Relaxed structures: Fr2Tl2I3Br

A uniaxial stress strained Fr2Tl2I3Br along [001]. Positive strain is tensile. Indices refer to the conventional cell of the ordered crystal (Pm). The atoms and the rest of the lattice relaxed, so that the only stress is the imposed one.

Fr2Tl2I3Br (Pm), relaxed in HSE06 (our DFT code):
{"group": "Pm", "cell": {"a": 9.079, "b": 5.239, "c": 9.135, "beta": 109.3}, "sites": [["Br", "1b", 0.7457, 0.5, 0.7295], ["Fr", "1a", 0.99, 0, 0.989], ["Fr", "1b", 0.5044, 0.5, 0.9909], ["I", "1a", 0.2379, 0, 0.7177], ["I", "1a", 0.7579, 0, 0.2796], ["I", "1b", 0.2634, 0.5, 0.2821], ["Tl", "1a", 0.5082, 0, 0.5066], ["Tl", "1b", 0.9923, 0.5, 0.5047]]}

Fr2Tl2I3Br (Pm), relaxed in rVV10 (VASP):
{"group": "Pm", "cell": {"a": 8.893, "b": 5.135, "c": 9.024, "beta": 109.18}, "sites": [["Br", "1b", 0.7436, 0.5, 0.7265], ["Fr", "1a", 0.989, 0, 0.9882], ["Fr", "1b", 0.5048, 0.5, 0.9911], ["I", "1a", 0.2381, 0, 0.7173], ["I", "1a", 0.7581, 0, 0.2791], ["I", "1b", 0.2626, 0.5, 0.2821], ["Tl", "1a", 0.5121, 0, 0.511], ["Tl", "1b", 0.9917, 0.5, 0.5047]]}

Fr2Tl2I3Br (Pm), -2% uniaxial strain along [001], relaxed in HSE06 (our DFT code):
{"group": "Pm", "cell": {"a": 8.956, "b": 5.268, "c": 9.169, "beta": 109.43}, "sites": [["Br", "1b", 0.271, 0.5, 0.2536], ["Fr", "1a", 0.0105, 0, 0.0098], ["Fr", "1b", 0.0103, 0.5, 0.4958], ["I", "1a", 0.2834, 0, 0.7632], ["I", "1a", 0.7195, 0, 0.2424], ["I", "1b", 0.7171, 0.5, 0.7352], ["Tl", "1a", 0.4934, 0, 0.4919], ["Tl", "1b", 0.4948, 0.5, 0.008]]}

Fr2Tl2I3Br (Pm), -2% uniaxial strain along [001], relaxed in PBEsol (our DFT code):
{"group": "Pm", "cell": {"a": 8.729, "b": 5.119, "c": 8.923, "beta": 109.44}, "sites": [["Br", "1b", 0.2753, 0.5, 0.2559], ["Fr", "1a", 0.0112, 0, 0.0095], ["Fr", "1b", 0.0104, 0.5, 0.4968], ["I", "1a", 0.2882, 0, 0.7645], ["I", "1a", 0.7173, 0, 0.2414], ["I", "1b", 0.7122, 0.5, 0.7344], ["Tl", "1a", 0.4901, 0, 0.4891], ["Tl", "1b", 0.4953, 0.5, 0.0085]]}

Fr2Tl2I3Br (Pm), -2% uniaxial strain along [001], relaxed in r2SCAN (our DFT code):
{"group": "Pm", "cell": {"a": 8.905, "b": 5.235, "c": 9.118, "beta": 109.53}, "sites": [["Br", "1b", 0.2754, 0.5, 0.2555], ["Fr", "1a", 0.0112, 0, 0.0102], ["Fr", "1b", 0.0109, 0.5, 0.4961], ["I", "1a", 0.2865, 0, 0.7645], ["I", "1a", 0.7173, 0, 0.2419], ["I", "1b", 0.7143, 0.5, 0.7342], ["Tl", "1a", 0.4897, 0, 0.489], ["Tl", "1b", 0.4947, 0.5, 0.0087]]}

Fr2Tl2I3Br (Pm), -1% uniaxial strain along [001], relaxed in HSE06 (our DFT code):
{"group": "Pm", "cell": {"a": 9.047, "b": 5.252, "c": 9.123, "beta": 109.35}, "sites": [["Br", "1b", 0.2707, 0.5, 0.2541], ["Fr", "1a", 0.0108, 0, 0.0099], ["Fr", "1b", 0.0096, 0.5, 0.4957], ["I", "1a", 0.2829, 0, 0.7626], ["I", "1a", 0.72, 0, 0.2421], ["I", "1b", 0.7176, 0.5, 0.7359], ["Tl", "1a", 0.4934, 0, 0.4919], ["Tl", "1b", 0.495, 0.5, 0.0078]]}

Fr2Tl2I3Br (Pm), -1% uniaxial strain along [001], relaxed in PBEsol (our DFT code):
{"group": "Pm", "cell": {"a": 8.818, "b": 5.103, "c": 8.87, "beta": 109.33}, "sites": [["Br", "1b", 0.2749, 0.5, 0.2559], ["Fr", "1a", 0.0112, 0, 0.0095], ["Fr", "1b", 0.0099, 0.5, 0.4967], ["I", "1a", 0.2876, 0, 0.764], ["I", "1a", 0.718, 0, 0.2414], ["I", "1b", 0.7126, 0.5, 0.7349], ["Tl", "1a", 0.4903, 0, 0.489], ["Tl", "1b", 0.4955, 0.5, 0.0086]]}

Fr2Tl2I3Br (Pm), -1% uniaxial strain along [001], relaxed in r2SCAN (our DFT code):
{"group": "Pm", "cell": {"a": 8.995, "b": 5.219, "c": 9.066, "beta": 109.41}, "sites": [["Br", "1b", 0.275, 0.5, 0.2557], ["Fr", "1a", 0.0114, 0, 0.0102], ["Fr", "1b", 0.0102, 0.5, 0.496], ["I", "1a", 0.286, 0, 0.7639], ["I", "1a", 0.7179, 0, 0.2417], ["I", "1b", 0.7147, 0.5, 0.7348], ["Tl", "1a", 0.49, 0, 0.4889], ["Tl", "1b", 0.4948, 0.5, 0.0087]]}

Fr2Tl2I3Br (Pm), +1% uniaxial strain along [001], relaxed in HSE06 (our DFT code):
{"group": "Pm", "cell": {"a": 9.032, "b": 5.226, "c": 9.23, "beta": 109.28}, "sites": [["Br", "1b", 0.745, 0.5, 0.7297], ["Fr", "1a", 0.9895, 0, 0.9885], ["Fr", "1b", 0.505, 0.5, 0.9916], ["I", "1a", 0.2385, 0, 0.7184], ["I", "1a", 0.7585, 0, 0.2794], ["I", "1b", 0.2628, 0.5, 0.2814], ["Tl", "1a", 0.5079, 0, 0.5064], ["Tl", "1b", 0.9928, 0.5, 0.5046]]}

Fr2Tl2I3Br (Pm), +1% uniaxial strain along [001], relaxed in PBEsol (our DFT code):
{"group": "Pm", "cell": {"a": 8.76, "b": 5.073, "c": 8.996, "beta": 109.19}, "sites": [["Br", "1b", 0.744, 0.5, 0.7261], ["Fr", "1a", 0.9906, 0, 0.9886], ["Fr", "1b", 0.5034, 0.5, 0.9909], ["I", "1a", 0.2367, 0, 0.7135], ["I", "1a", 0.7588, 0, 0.2807], ["I", "1b", 0.2642, 0.5, 0.2866], ["Tl", "1a", 0.5111, 0, 0.5094], ["Tl", "1b", 0.9912, 0.5, 0.5042]]}

Fr2Tl2I3Br (Pm), +1% uniaxial strain along [001], relaxed in r2SCAN (our DFT code):
{"group": "Pm", "cell": {"a": 8.954, "b": 5.19, "c": 9.177, "beta": 109.24}, "sites": [["Br", "1b", 0.7439, 0.5, 0.726], ["Fr", "1a", 0.9897, 0, 0.9883], ["Fr", "1b", 0.5043, 0.5, 0.9909], ["I", "1a", 0.2371, 0, 0.715], ["I", "1a", 0.7586, 0, 0.2808], ["I", "1b", 0.2639, 0.5, 0.2846], ["Tl", "1a", 0.5111, 0, 0.5096], ["Tl", "1b", 0.9913, 0.5, 0.5048]]}

Fr2Tl2I3Br (Pm), +2% uniaxial strain along [001], relaxed in HSE06 (our DFT code):
{"group": "Pm", "cell": {"a": 8.985, "b": 5.214, "c": 9.321, "beta": 109.3}, "sites": [["Br", "1b", 0.7447, 0.5, 0.7302], ["Fr", "1a", 0.9896, 0, 0.9883], ["Fr", "1b", 0.5049, 0.5, 0.9921], ["I", "1a", 0.2389, 0, 0.7187], ["I", "1a", 0.7586, 0, 0.2788], ["I", "1b", 0.2624, 0.5, 0.2811], ["Tl", "1a", 0.5081, 0, 0.5065], ["Tl", "1b", 0.993, 0.5, 0.5042]]}

Fr2Tl2I3Br (Pm), +2% uniaxial strain along [001], relaxed in PBEsol (our DFT code):
{"group": "Pm", "cell": {"a": 8.706, "b": 5.06, "c": 9.085, "beta": 109.17}, "sites": [["Br", "1b", 0.744, 0.5, 0.7266], ["Fr", "1a", 0.9906, 0, 0.9886], ["Fr", "1b", 0.5035, 0.5, 0.9913], ["I", "1a", 0.2371, 0, 0.714], ["I", "1a", 0.7588, 0, 0.2801], ["I", "1b", 0.2637, 0.5, 0.2863], ["Tl", "1a", 0.5112, 0, 0.5092], ["Tl", "1b", 0.9911, 0.5, 0.5039]]}

Fr2Tl2I3Br (Pm), +2% uniaxial strain along [001], relaxed in r2SCAN (our DFT code):
{"group": "Pm", "cell": {"a": 8.9, "b": 5.178, "c": 9.268, "beta": 109.21}, "sites": [["Br", "1b", 0.7437, 0.5, 0.7266], ["Fr", "1a", 0.9898, 0, 0.9881], ["Fr", "1b", 0.5042, 0.5, 0.9913], ["I", "1a", 0.2376, 0, 0.7153], ["I", "1a", 0.7587, 0, 0.2802], ["I", "1b", 0.2634, 0.5, 0.2844], ["Tl", "1a", 0.5113, 0, 0.5095], ["Tl", "1b", 0.9912, 0.5, 0.5045]]}

Fr2Tl2I3Br (Pm), +2% uniaxial strain along [001], relaxed in rVV10 (VASP):
{"group": "Pm", "cell": {"a": 8.777, "b": 5.112, "c": 9.187, "beta": 109.06}, "sites": [["Br", "1b", 0.7429, 0.5, 0.727], ["Fr", "1a", 0.9887, 0, 0.9876], ["Fr", "1b", 0.5052, 0.5, 0.9922], ["I", "1a", 0.2391, 0, 0.7183], ["I", "1a", 0.7588, 0, 0.2784], ["I", "1b", 0.2614, 0.5, 0.2813], ["Tl", "1a", 0.5121, 0, 0.5103], ["Tl", "1b", 0.9918, 0.5, 0.5049]]}

Fr2Tl2I3Br (Pm), +2% uniaxial strain along [001], other dimensions held, relaxed in HSE06 (our DFT code):
{"group": "Pm", "cell": {"a": 9.096, "b": 5.237, "c": 9.321, "beta": 109.64}, "sites": [["Br", "1b", 0.7441, 0.5, 0.73], ["Fr", "1a", 0.9889, 0, 0.9877], ["Fr", "1b", 0.5058, 0.5, 0.9924], ["I", "1a", 0.239, 0, 0.7191], ["I", "1a", 0.759, 0, 0.2799], ["I", "1b", 0.2622, 0.5, 0.2807], ["Tl", "1a", 0.5074, 0, 0.5057], ["Tl", "1b", 0.9937, 0.5, 0.5044]]}

Fr2Tl2I3Br (Pm), +2% uniaxial strain along [001], other dimensions held, relaxed in PBEsol (our DFT code):
{"group": "Pm", "cell": {"a": 8.833, "b": 5.087, "c": 9.085, "beta": 109.59}, "sites": [["Br", "1b", 0.7439, 0.5, 0.7267], ["Fr", "1a", 0.9907, 0, 0.9885], ["Fr", "1b", 0.5034, 0.5, 0.991], ["I", "1a", 0.2371, 0, 0.7137], ["I", "1a", 0.7586, 0, 0.2807], ["I", "1b", 0.264, 0.5, 0.2865], ["Tl", "1a", 0.5108, 0, 0.5089], ["Tl", "1b", 0.9916, 0.5, 0.504]]}

Fr2Tl2I3Br (Pm), +2% uniaxial strain along [001], other dimensions held, relaxed in r2SCAN (our DFT code):
{"group": "Pm", "cell": {"a": 9.031, "b": 5.204, "c": 9.268, "beta": 109.65}, "sites": [["Br", "1b", 0.7435, 0.5, 0.7265], ["Fr", "1a", 0.9897, 0, 0.9879], ["Fr", "1b", 0.5045, 0.5, 0.9912], ["I", "1a", 0.2375, 0, 0.7154], ["I", "1a", 0.7587, 0, 0.281], ["I", "1b", 0.2637, 0.5, 0.2844], ["Tl", "1a", 0.5108, 0, 0.509], ["Tl", "1b", 0.9916, 0.5, 0.5046]]}
